Relaxed structures from a DFT study of an O vacancy near the interface of amorphous Al2O3 on β-Ga2O3(-201)

They can include metastable forms and reference structures, such as a clean host or a free molecule. Learned potentials proposed many of the starting structures, and made any amorphous part.

A periodic cell (Al48Ga60O161, charge +1, net moment 1 μB), relaxed in r2SCAN:
269
Lattice="10.5862 0 0 0.3246 10.5813 0 0 0 25.3893" pbc="T T T"
Al 7.279 2.978 0.007
Al 0.489 9.892 0.032
Ga 3.665 6.639 0.181
Ga 6.029 8.516 0.271
Ga 7.873 0.155 0.431
Ga 9.975 2.158 0.379
Ga 1.705 4.232 0.421
O 3.405 4.828 0.773
O 5.464 6.828 0.754
O 7.64 9.083 1.032
O 4.817 9.826 1.049
O 3.978 1.854 1.134
O 1.026 2.658 1.077
O 6.201 3.994 1.142
O 0.4 5.498 1.051
O 9.644 0.433 1.194
O 8.714 3.34 1.248
O 8.396 6.111 1.157
O 6.763 1.466 1.292
O 2.623 7.669 1.27
O 10.518 8.478 1.307
O 1.91 10.408 1.293
Ga 4.367 3.778 2.076
Ga 6.479 5.841 2.057
Ga 2.099 1.57 2.24
Ga 8.726 8.019 2.216
Ga 3.206 9.22 2.225
Ga 1.066 7.158 2.252
Ga 5.136 0.821 2.444
Ga 9.408 4.966 2.476
Ga 7.285 2.866 2.603
Ga 10.874 10.081 2.651
O 2.796 3.182 3.102
O 4.962 5.286 3.135
O 7.129 7.358 3.123
O 3.376 0.369 3.256
O 5.513 2.522 3.345
O 7.703 4.612 3.348
O 9.917 6.709 3.257
O 2.107 5.992 3.4
O 4.327 8.149 3.396
O 1.531 8.813 3.409
O 0.674 1.05 3.481
O 10.547 3.877 3.484
O 9.29 9.427 3.46
O 6.502 10.231 3.474
O 8.401 1.726 3.591
Ga 3.805 6.469 3.987
Ga 6.01 8.521 4.044
Ga 1.683 4.324 4.059
Ga 7.827 0.075 4.185
Ga 10.069 2.238 4.188
Ga 3.211 0.522 5.15
Ga 5.383 2.648 5.233
Ga 7.578 4.769 5.232
Ga 9.769 6.883 5.153
Ga 1.399 8.954 5.273
O 4.921 0.94 5.693
O 7.105 3.063 5.717
O 9.299 5.186 5.694
O 0.877 7.266 5.721
O 3.1 9.423 5.721
O 2.07 1.717 5.943
O 4.224 3.852 5.931
O 1.499 4.474 5.917
O 6.417 5.969 5.931
O 3.677 6.605 5.874
O 8.614 8.06 5.943
O 5.877 8.711 5.907
O 7.7 0.258 6.007
O 9.891 2.387 6.01
O 10.8 10.171 5.972
Ga 0.52 1.131 7.003
Ga 8.118 2.025 7.028
Ga 2.685 3.252 6.979
Ga 10.304 4.141 6.997
Ga 4.862 5.386 6.956
Ga 1.912 6.23 6.962
Ga 7.064 7.49 6.974
Ga 4.11 8.355 6.955
Ga 9.245 9.588 7.006
Ga 6.266 10.481 6.991
O 9.328 0.774 8.011
O 6.55 1.451 8.001
O 0.933 2.897 7.997
O 8.738 3.576 8.007
O 3.112 5.02 7.986
O 0.359 5.661 7.998
O 5.29 7.122 7.979
O 2.535 7.784 7.95
O 7.47 9.228 7.998
O 4.724 9.892 7.983
O 1.559 0.056 8.211
O 3.736 2.186 8.195
O 5.908 4.315 8.198
O 8.101 6.415 8.206
O 10.287 8.515 8.216
Ga 3.25 0.508 8.772
Ga 5.409 2.649 8.8
Ga 7.585 4.761 8.814
Ga 9.79 6.844 8.803
Ga 1.394 8.958 8.785
Ga 5.171 7.255 9.849
Ga 9.197 0.912 9.87
Ga 0.79 3.047 9.86
Ga 2.978 5.155 9.859
Ga 7.348 9.363 9.864
O 0.309 1.359 10.411
O 2.493 3.47 10.406
O 4.672 5.586 10.432
O 6.863 7.683 10.427
O 9.04 9.808 10.421
O 3.119 0.645 10.628
O 8.034 2.117 10.628
O 10.209 4.245 10.624
O 4 8.445 10.61
O 1.253 9.097 10.639
O 6.183 10.577 10.607
O 5.291 2.778 10.658
O 7.466 4.897 10.677
O 1.82 6.346 10.652
O 9.661 6.992 10.665
Ga 1.35 0.283 11.632
Ga 6.477 1.532 11.642
Ga 4.637 9.988 11.619
Ga 3.528 2.414 11.665
Ga 8.662 3.661 11.655
Ga 5.692 4.533 11.71
Ga 0.254 5.769 11.681
Ga 7.885 6.632 11.717
Ga 2.451 7.876 11.656
Ga 10.081 8.739 11.669
O 1.983 1.81 12.649
O 10.702 10.289 12.639
O 4.728 1.175 12.713
O 6.922 3.298 12.735
O 4.124 3.958 12.674
O 6.318 6.069 12.716
O 8.523 8.176 12.674
O 2.873 9.615 12.665
O 7.509 0.455 12.841
O 9.703 2.591 12.838
O 1.29 4.686 12.849
O 9.108 5.413 12.778
O 0.678 7.537 12.778
O 5.67 8.92 12.835
O 3.452 6.852 12.944
Ga 9.21 0.909 13.342
Ga 0.815 3.008 13.385
Ga 2.959 5.156 13.45
Ga 7.357 9.357 13.406
Ga 5.149 7.278 13.459
Al 2.78 9.739 14.43
Al 4.655 1.217 14.511
Al 6.867 3.383 14.525
Al 9.121 5.492 14.598
Al 0.546 7.646 14.585
O 6.281 1.766 15.01
O 4.435 10.162 14.953
O 1.281 0.248 15.149
O 8.517 3.872 15.096
O 10.757 5.98 15.112
O 2.15 8.241 15.149
O 9.064 0.997 15.185
O 0.725 2.924 15.216
O 5.647 4.529 15.209
O 2.864 5.056 15.261
O 7.996 6.678 15.32
O 5.315 7.381 15.311
O 7.245 9.5 15.252
O 3.513 2.314 15.356
O 9.97 8.759 15.387
Al 6.41 6.072 15.906
Al 1.844 1.724 15.996
Al 7.297 0.668 16.095
Al 4.044 3.905 16.086
Al 9.629 2.73 16.206
Al 5.544 9.06 16.157
Al 10.48 10.358 16.159
Al 1.337 5.168 16.429
Al 8.441 8.303 16.41
Al 2.321 8.315 16.947
O 5.637 0.133 17.083
O 0.088 1.38 17.119
O 7.959 2.228 17.118
O 10.459 4.181 17.171
O 8.714 10.199 17.222
O 1.484 6.792 17.34
O 6.73 8.094 17.335
O 3.927 9.056 17.268
O 2.622 4.191 17.43
O 6.891 5.264 17.397
O 1.013 9.454 17.448
O 2.589 1.05 17.546
O 5.069 3.53 17.674
O 9.28 7.205 17.707
Al 4.075 0.154 17.908
Al 6.954 3.433 18.09
Al 1.06 0.428 18.26
Al 8.164 5.972 18.36
Al 3.793 4.181 18.703
Al 0.296 7.447 18.667
Al 7.778 0.6 18.766
Al 10.194 4.128 18.895
O 8.443 4.286 18.981
Al 6.608 8.324 19.093
O 6.598 1.959 19.193
O 10.692 5.76 19.547
O 4.141 5.639 19.635
O 2.055 7.945 19.602
O 4.331 0.503 19.678
O 7.425 6.837 19.727
O 4.907 8.408 19.724
O 7.511 9.691 19.693
O 1.132 0.194 19.935
O 9.107 0.727 19.879
O 0.441 2.901 19.854
O 10.25 8.606 19.913
O 3.502 3.018 20.018
Al 3.569 7.251 20.078
Al 5.159 2.115 20.219
Al 1.924 3.082 20.795
Al 1.18 9.129 20.816
Al 9.012 9.655 20.837
Al 4.366 9.765 20.791
Al 10.503 1.299 20.867
O 5.885 3.905 20.857
Al 5.02 5.438 21.288
Al 0.313 5.81 21.286
Al 7.967 6.541 21.386
O 1.671 4.66 21.666
O 2.861 9.427 21.729
O 9.195 5.25 21.823
O 4.085 6.94 21.769
O 1.578 1.825 21.924
O 8.595 8.083 21.924
O 10.569 10.265 21.904
O 5.388 1.685 21.996
O 0.87 7.313 21.983
O 6.401 6.311 22.142
O 5.466 9.467 22.139
O 9.493 2.234 22.23
O 7.787 0.026 22.328
Al 5.759 3.344 22.532
Al 6.13 0.232 22.737
O 4.353 4.436 22.772
Al 5.461 7.745 22.832
Al 8.901 3.75 22.883
Al 9.271 0.658 23.209
Al 2.67 4.735 23.155
Al 3.054 9.346 23.502
Al 1.746 1.696 23.639
O 7.135 3.592 23.61
Al 0.943 7.338 23.71
Al 8.608 8.353 23.663
O 6.868 8.166 24.007
O 3.019 0.462 24.068
O 2.114 3.367 24.134
O 2.164 6.096 24.19
O 9.822 7.074 24.227
O 4.226 8.131 24.172
O 1.501 8.91 24.241
O 0.28 0.996 24.35
O 5.843 0.463 24.446
O 9.715 4.207 24.37
O 9.417 9.748 24.409
O 8.386 1.655 24.676
Al 4.314 0.63 25.272
Al 9.592 5.691 25.286

A periodic cell (Al48Ga60O161), relaxed in r2SCAN:
269
Lattice="10.5862 0 0 0.3246 10.5813 0 0 0 25.3893" pbc="T T T"
Al 0.459 9.865 0.048
Ga 3.681 6.615 0.219
Ga 5.94 8.625 0.157
Ga 7.715 0.173 0.348
Ga 1.717 4.205 0.449
Ga 9.984 2.023 0.513
O 5.461 6.851 0.739
O 3.408 4.789 0.826
O 6.421 4.043 1.038
O 0.384 5.452 0.989
O 7.613 9.047 0.985
O 1.058 2.617 1.094
O 9.579 0.352 1.217
O 3.947 1.895 1.213
O 8.412 6.165 1.19
O 4.802 9.758 1.216
O 8.851 3.327 1.329
O 2.604 7.622 1.299
O 10.496 8.425 1.312
O 1.851 10.368 1.341
O 6.679 1.275 1.447
Ga 6.461 5.83 2.012
Ga 4.292 3.684 2.156
Ga 8.667 8.021 2.181
Ga 3.239 9.192 2.184
Ga 5.102 0.651 2.347
Ga 2.105 1.512 2.26
Ga 1.047 7.156 2.292
Ga 7.234 2.816 2.448
Ga 9.387 4.926 2.474
Ga 10.851 10.044 2.666
O 4.946 5.244 3.104
O 7.109 7.316 3.144
O 2.746 3.138 3.194
O 3.331 0.344 3.293
O 5.483 2.533 3.316
O 7.687 4.575 3.332
O 9.921 6.666 3.266
O 2.084 5.949 3.414
O 1.495 8.774 3.435
O 0.621 1.034 3.488
O 10.522 3.865 3.522
O 4.279 8.101 3.462
O 9.252 9.396 3.468
O 8.339 1.738 3.595
O 6.436 10.191 3.581
Ga 3.789 6.413 3.984
Ga 5.979 8.47 4.046
Ga 7.784 0.072 4.147
Ga 1.64 4.299 4.092
Ga 10.009 2.22 4.176
Ga 9.76 6.852 5.145
Ga 3.207 0.5 5.159
Ga 5.377 2.629 5.183
Ga 7.564 4.734 5.192
Ga 1.396 8.922 5.286
O 4.902 0.944 5.723
O 7.078 3.051 5.74
O 9.274 5.166 5.708
O 0.863 7.237 5.74
O 3.086 9.407 5.753
O 4.219 3.82 5.936
O 1.485 4.452 5.942
O 6.413 5.932 5.933
O 3.665 6.559 5.878
O 5.862 8.668 5.924
O 7.696 0.236 5.996
O 2.063 1.689 5.964
O 9.877 2.366 6.01
O 8.611 8.025 5.952
O 10.799 10.142 5.986
Ga 0.508 1.111 7.006
Ga 8.105 2.002 7.018
Ga 2.683 3.224 6.988
Ga 10.287 4.119 7.001
Ga 4.859 5.352 6.956
Ga 1.905 6.204 6.973
Ga 7.058 7.458 6.972
Ga 4.11 8.328 6.957
Ga 9.233 9.567 6.996
Ga 6.262 10.461 6.977
O 9.321 0.758 8.01
O 6.551 1.421 8.01
O 0.921 2.879 8.003
O 8.728 3.55 8.014
O 3.104 4.996 7.995
O 0.346 5.639 8.008
O 5.281 7.093 7.984
O 2.529 7.761 7.956
O 7.466 9.21 7.994
O 4.724 9.87 7.988
O 1.553 0.037 8.219
O 3.731 2.165 8.209
O 5.9 4.292 8.208
O 8.093 6.394 8.213
O 10.28 8.498 8.216
Ga 3.247 0.483 8.776
Ga 5.409 2.622 8.802
Ga 7.578 4.738 8.818
Ga 9.78 6.83 8.808
Ga 1.386 8.939 8.789
Ga 9.188 0.91 9.871
Ga 0.782 3.042 9.867
Ga 2.975 5.147 9.87
Ga 5.168 7.248 9.856
Ga 7.343 9.363 9.861
O 0.304 1.351 10.405
O 2.488 3.462 10.404
O 4.67 5.578 10.432
O 6.862 7.68 10.418
O 9.037 9.803 10.413
O 3.116 0.636 10.63
O 8.028 2.119 10.627
O 10.205 4.245 10.626
O 3.997 8.441 10.612
O 1.249 9.09 10.64
O 6.179 10.576 10.606
O 5.29 2.771 10.659
O 7.466 4.894 10.678
O 1.818 6.344 10.656
O 9.661 6.991 10.667
Ga 1.344 0.283 11.636
Ga 4.636 9.986 11.631
Ga 6.475 1.532 11.654
Ga 3.525 2.412 11.67
Ga 8.657 3.662 11.668
Ga 5.693 4.533 11.721
Ga 0.251 5.769 11.694
Ga 7.883 6.637 11.721
Ga 2.448 7.874 11.67
Ga 10.076 8.742 11.677
O 1.974 1.815 12.64
O 10.693 10.297 12.635
O 4.727 1.176 12.714
O 6.924 3.307 12.743
O 4.118 3.961 12.666
O 6.312 6.079 12.704
O 8.517 8.183 12.67
O 2.868 9.616 12.668
O 7.515 0.453 12.833
O 9.707 2.587 12.83
O 1.294 4.683 12.848
O 9.112 5.425 12.78
O 0.681 7.545 12.788
O 5.677 8.915 12.83
O 3.457 6.848 12.947
Ga 9.207 0.914 13.366
Ga 0.812 3.01 13.402
Ga 7.357 9.364 13.425
Ga 2.959 5.154 13.466
Ga 5.151 7.28 13.479
Al 2.781 9.754 14.439
Al 4.658 1.229 14.522
Al 6.873 3.407 14.551
Al 9.132 5.513 14.613
Al 0.557 7.661 14.609
O 4.44 10.168 14.936
O 6.285 1.783 14.997
O 1.278 0.263 15.148
O 8.532 3.895 15.087
O 0.183 5.996 15.121
O 9.062 1.016 15.199
O 0.716 2.927 15.223
O 5.65 4.559 15.201
O 2.162 8.258 15.163
O 3.503 2.324 15.341
O 2.869 5.06 15.27
O 7.995 6.691 15.329
O 5.322 7.397 15.322
O 7.255 9.515 15.259
O 9.976 8.782 15.391
Al 6.409 6.081 15.933
Al 1.84 1.737 16.007
Al 7.287 0.73 16.14
Al 4.047 3.902 16.117
Al 9.611 2.761 16.241
Al 5.55 9.086 16.168
Al 10.478 10.381 16.178
Al 8.439 8.33 16.419
Al 1.377 5.184 16.469
Al 2.345 8.341 16.971
O 5.63 0.165 17.052
O 0.094 1.394 17.132
O 7.954 2.295 17.123
O 10.485 4.204 17.18
O 8.72 10.226 17.234
O 1.5 6.823 17.347
O 6.735 8.135 17.342
O 3.947 9.087 17.272
O 6.867 5.298 17.435
O 2.593 1.058 17.541
O 2.67 4.21 17.453
O 1.02 9.472 17.464
O 5.074 3.478 17.624
O 9.294 7.237 17.701
Al 4.092 0.191 17.927
Al 1.073 0.45 18.282
Al 6.898 3.458 18.258
Al 8.177 5.991 18.353
Al 0.315 7.491 18.666
Al 7.815 0.57 18.802
Al 3.877 4.153 18.75
Al 10.216 4.164 18.905
O 8.474 4.324 19
Al 6.613 8.336 19.106
O 6.632 1.859 19.185
O 10.723 5.805 19.527
O 4.057 5.671 19.612
O 2.099 8.004 19.622
O 4.356 0.504 19.68
O 7.462 6.873 19.708
O 7.555 9.672 19.714
O 4.924 8.402 19.751
O 9.15 0.726 19.898
O 0.428 2.923 19.867
O 10.294 8.633 19.933
O 1.168 0.226 19.959
O 3.449 2.965 20.003
Al 3.581 7.252 20.133
Al 5.218 2.169 20.243
O 5.804 3.932 20.286
Al 1.918 3.11 20.798
Al 1.233 9.166 20.843
Al 4.402 9.781 20.806
Al 10.527 1.327 20.892
Al 9.055 9.664 20.86
Al 5.086 5.301 21.194
Al 0.335 5.876 21.261
Al 7.981 6.573 21.358
O 1.647 4.703 21.654
O 9.226 5.298 21.767
O 4.109 6.868 21.805
O 2.914 9.468 21.793
O 8.637 8.093 21.917
O 10.606 10.302 21.934
O 5.446 1.656 21.973
O 1.549 1.874 21.954
O 0.926 7.357 21.983
O 6.422 6.246 22.063
O 5.526 9.421 22.123
O 7.831 0.034 22.339
O 9.487 2.29 22.252
O 4.31 4.337 22.594
Al 6.169 0.186 22.729
Al 8.733 3.81 22.71
Al 5.482 7.68 22.804
Al 2.686 4.796 23.099
Al 9.287 0.706 23.23
Al 5.374 3.013 23.208
O 7.047 3.626 23.393
Al 3.148 9.466 23.587
Al 1.739 1.745 23.667
Al 1.043 7.401 23.704
Al 8.622 8.365 23.654
O 6.909 8.035 23.979
O 3.07 0.591 24.114
O 1.992 3.476 24.113
O 2.27 6.156 24.184
O 9.915 7.13 24.208
O 4.298 8.193 24.201
O 1.564 8.967 24.274
O 0.272 1.022 24.388
O 9.145 4.376 24.396
O 9.41 9.776 24.406
O 5.918 0.138 24.515
O 8.375 1.748 24.74
Al 4.554 1.348 24.959
Al 7.662 3.456 25.148
Al 9.572 5.816 25.292

A periodic cell (Al48Ga60O161, charge +2), relaxed in HSE06:
269
Lattice="10.5862 0 0 0.3246 10.5813 0 0 0 25.3893" pbc="T T T"
Al 0.456 9.865 0.051
Ga 3.658 6.619 0.206
Ga 6.008 8.505 0.244
Ga 7.743 0.205 0.395
Ga 10.003 2.023 0.528
Ga 1.711 4.205 0.469
O 5.456 6.811 0.745
O 3.412 4.786 0.8
O 6.435 4.017 1.03
O 0.388 5.462 0.995
O 7.622 9.066 1.002
O 1.067 2.614 1.101
O 4.794 9.816 1.074
O 9.602 0.353 1.224
O 3.977 1.865 1.188
O 8.411 6.172 1.205
O 8.876 3.341 1.342
O 2.618 7.641 1.302
O 10.509 8.435 1.319
O 1.888 10.383 1.339
O 6.712 1.262 1.522
Ga 6.488 5.81 2.043
Ga 4.298 3.716 2.147
Ga 8.688 8.024 2.212
Ga 3.209 9.201 2.23
Ga 2.095 1.529 2.292
Ga 1.058 7.163 2.3
Ga 5.149 0.775 2.512
Ga 7.272 2.829 2.464
Ga 9.409 4.937 2.495
Ga 10.858 10.049 2.678
O 4.951 5.257 3.09
O 7.108 7.332 3.129
O 2.758 3.154 3.161
O 3.369 0.35 3.289
O 5.486 2.561 3.334
O 7.694 4.587 3.333
O 9.932 6.679 3.272
O 2.11 5.953 3.397
O 4.319 8.116 3.407
O 1.516 8.792 3.435
O 0.63 1.04 3.486
O 10.55 3.866 3.519
O 9.262 9.409 3.465
O 8.367 1.744 3.608
O 6.463 10.178 3.581
Ga 3.803 6.438 3.981
Ga 1.661 4.313 4.099
Ga 5.999 8.468 4.076
Ga 7.807 0.082 4.17
Ga 10.03 2.232 4.198
Ga 3.223 0.499 5.189
Ga 5.393 2.645 5.229
Ga 7.58 4.739 5.212
Ga 9.775 6.852 5.167
Ga 1.408 8.925 5.305
O 4.93 0.94 5.694
O 7.102 3.05 5.73
O 9.295 5.159 5.692
O 0.887 7.234 5.718
O 3.111 9.396 5.722
O 4.227 3.83 5.942
O 1.504 4.454 5.938
O 6.427 5.936 5.935
O 3.688 6.569 5.861
O 5.876 8.666 5.928
O 7.71 0.236 6.005
O 2.076 1.692 5.962
O 9.896 2.367 6.02
O 8.624 8.027 5.956
O 10.812 10.143 5.989
Ga 0.519 1.114 7.017
Ga 8.118 2.006 7.034
Ga 2.689 3.232 6.998
Ga 10.297 4.121 7.013
Ga 4.868 5.364 6.962
Ga 1.913 6.208 6.978
Ga 7.07 7.461 6.984
Ga 4.12 8.333 6.966
Ga 9.245 9.569 7.008
Ga 6.277 10.466 6.993
O 2.529 7.776 7.931
O 9.33 0.759 8.014
O 6.55 1.437 7.995
O 0.933 2.884 8.005
O 8.731 3.561 8.005
O 3.112 5.007 7.994
O 0.348 5.651 7.988
O 5.287 7.098 7.985
O 7.473 9.211 7.999
O 4.723 9.888 7.965
O 1.568 0.035 8.211
O 3.743 2.165 8.2
O 5.911 4.293 8.202
O 8.105 6.393 8.211
O 10.293 8.494 8.213
Ga 3.254 0.491 8.78
Ga 5.413 2.631 8.806
Ga 7.583 4.742 8.821
Ga 9.788 6.832 8.811
Ga 1.394 8.943 8.79
Ga 9.205 0.894 9.879
Ga 0.8 3.028 9.874
Ga 2.99 5.135 9.874
Ga 5.182 7.234 9.862
Ga 7.358 9.346 9.87
O 0.32 1.338 10.402
O 2.505 3.449 10.4
O 4.685 5.564 10.428
O 6.874 7.664 10.419
O 9.051 9.788 10.411
O 3.132 0.624 10.63
O 8.046 2.098 10.636
O 10.222 4.226 10.632
O 4.013 8.425 10.615
O 1.265 9.077 10.638
O 6.195 10.556 10.615
O 5.303 2.756 10.659
O 7.479 4.878 10.678
O 1.833 6.327 10.66
O 9.674 6.973 10.666
Ga 1.357 0.27 11.637
Ga 6.486 1.516 11.649
Ga 4.645 9.972 11.626
Ga 3.538 2.4 11.674
Ga 8.671 3.646 11.661
Ga 5.702 4.519 11.72
Ga 0.262 5.754 11.689
Ga 7.894 6.618 11.725
Ga 2.46 7.861 11.663
Ga 10.088 8.726 11.675
O 1.984 1.803 12.637
O 10.702 10.285 12.626
O 4.735 1.167 12.719
O 6.93 3.291 12.739
O 4.126 3.953 12.663
O 6.32 6.063 12.705
O 8.523 8.171 12.661
O 2.879 9.605 12.665
O 7.52 0.444 12.843
O 9.713 2.577 12.838
O 9.117 5.404 12.782
O 0.683 7.53 12.78
O 5.678 8.908 12.837
O 1.299 4.672 12.852
O 3.463 6.837 12.946
Ga 9.216 0.9 13.35
Ga 0.821 2.996 13.39
Ga 7.363 9.349 13.407
Ga 2.964 5.145 13.454
Ga 5.157 7.268 13.462
Al 2.788 9.735 14.429
Al 4.666 1.213 14.521
Al 6.878 3.378 14.531
Al 9.135 5.484 14.606
Al 0.551 7.646 14.59
O 6.292 1.762 15.014
O 4.442 10.158 14.951
O 8.526 3.865 15.104
O 10.768 5.981 15.117
O 2.155 8.241 15.146
O 1.288 0.235 15.154
O 9.07 0.997 15.19
O 0.729 2.899 15.215
O 5.659 4.522 15.215
O 7.257 9.497 15.25
O 2.87 5.044 15.26
O 8.01 6.671 15.323
O 5.336 7.375 15.309
O 3.523 2.308 15.368
O 9.977 8.762 15.387
Al 6.425 6.064 15.901
Al 1.85 1.709 15.995
Al 7.305 0.662 16.096
Al 4.047 3.903 16.1
Al 9.644 2.724 16.212
Al 5.558 9.056 16.154
Al 10.479 10.358 16.167
Al 1.356 5.181 16.438
Al 8.447 8.312 16.407
Al 2.331 8.323 16.938
O 5.641 0.129 17.076
O 0.095 1.37 17.122
O 7.97 2.222 17.144
O 10.48 4.178 17.17
O 8.724 10.207 17.222
O 1.497 6.809 17.342
O 6.743 8.107 17.334
O 3.938 9.049 17.262
O 2.641 4.217 17.435
O 6.898 5.274 17.4
O 2.591 1.033 17.54
O 1.012 9.443 17.464
O 5.074 3.551 17.69
O 9.288 7.233 17.705
Al 4.079 0.144 17.894
Al 6.958 3.453 18.095
Al 1.067 0.424 18.262
Al 8.165 6.004 18.351
Al 0.305 7.502 18.647
Al 3.8 4.211 18.715
Al 7.793 0.647 18.755
Al 10.204 4.165 18.89
O 8.454 4.322 18.98
Al 6.626 8.371 19.084
O 6.597 1.984 19.199
O 10.714 5.801 19.521
O 4.128 5.674 19.644
O 2.076 7.995 19.613
O 4.325 0.516 19.661
O 7.437 6.882 19.712
O 4.928 8.443 19.734
O 7.528 9.734 19.691
O 1.131 0.236 19.944
O 9.105 0.773 19.894
O 0.427 2.943 19.879
O 10.269 8.645 19.924
O 3.475 3.035 20.01
Al 3.584 7.293 20.079
Al 5.133 2.123 20.189
Al 1.914 3.116 20.806
O 5.82 3.912 20.822
Al 1.198 9.172 20.817
Al 9.026 9.711 20.832
Al 4.381 9.797 20.8
Al 10.507 1.338 20.874
Al 0.336 5.878 21.247
Al 5.009 5.465 21.281
Al 7.967 6.611 21.365
O 1.654 4.702 21.673
O 9.216 5.326 21.777
O 4.092 6.974 21.775
O 2.877 9.478 21.752
O 8.596 8.144 21.914
O 10.568 10.324 21.918
O 5.338 1.674 21.987
O 1.584 1.867 21.951
O 0.9 7.356 21.982
O 6.405 6.335 22.111
O 5.474 9.494 22.153
O 9.516 2.309 22.27
O 7.79 0.092 22.358
Al 5.68 3.335 22.479
Al 8.808 3.837 22.739
Al 6.129 0.26 22.755
O 4.317 4.451 22.766
Al 5.467 7.768 22.82
Al 9.277 0.722 23.232
Al 2.645 4.771 23.155
O 7.106 3.594 23.418
Al 3.089 9.4 23.523
Al 8.607 8.419 23.643
Al 1.734 1.723 23.665
Al 0.99 7.39 23.7
O 6.88 8.154 23.994
O 3.047 0.52 24.111
O 2.004 3.433 24.14
O 2.209 6.146 24.2
O 9.865 7.154 24.21
O 4.255 8.172 24.191
O 1.528 8.952 24.26
O 0.277 1.011 24.393
O 9.165 4.4 24.417
O 9.392 9.807 24.416
O 5.884 0.408 24.496
O 8.398 1.766 24.775
Al 7.707 3.465 25.18
Al 4.35 0.651 25.326
Al 9.574 5.845 25.315
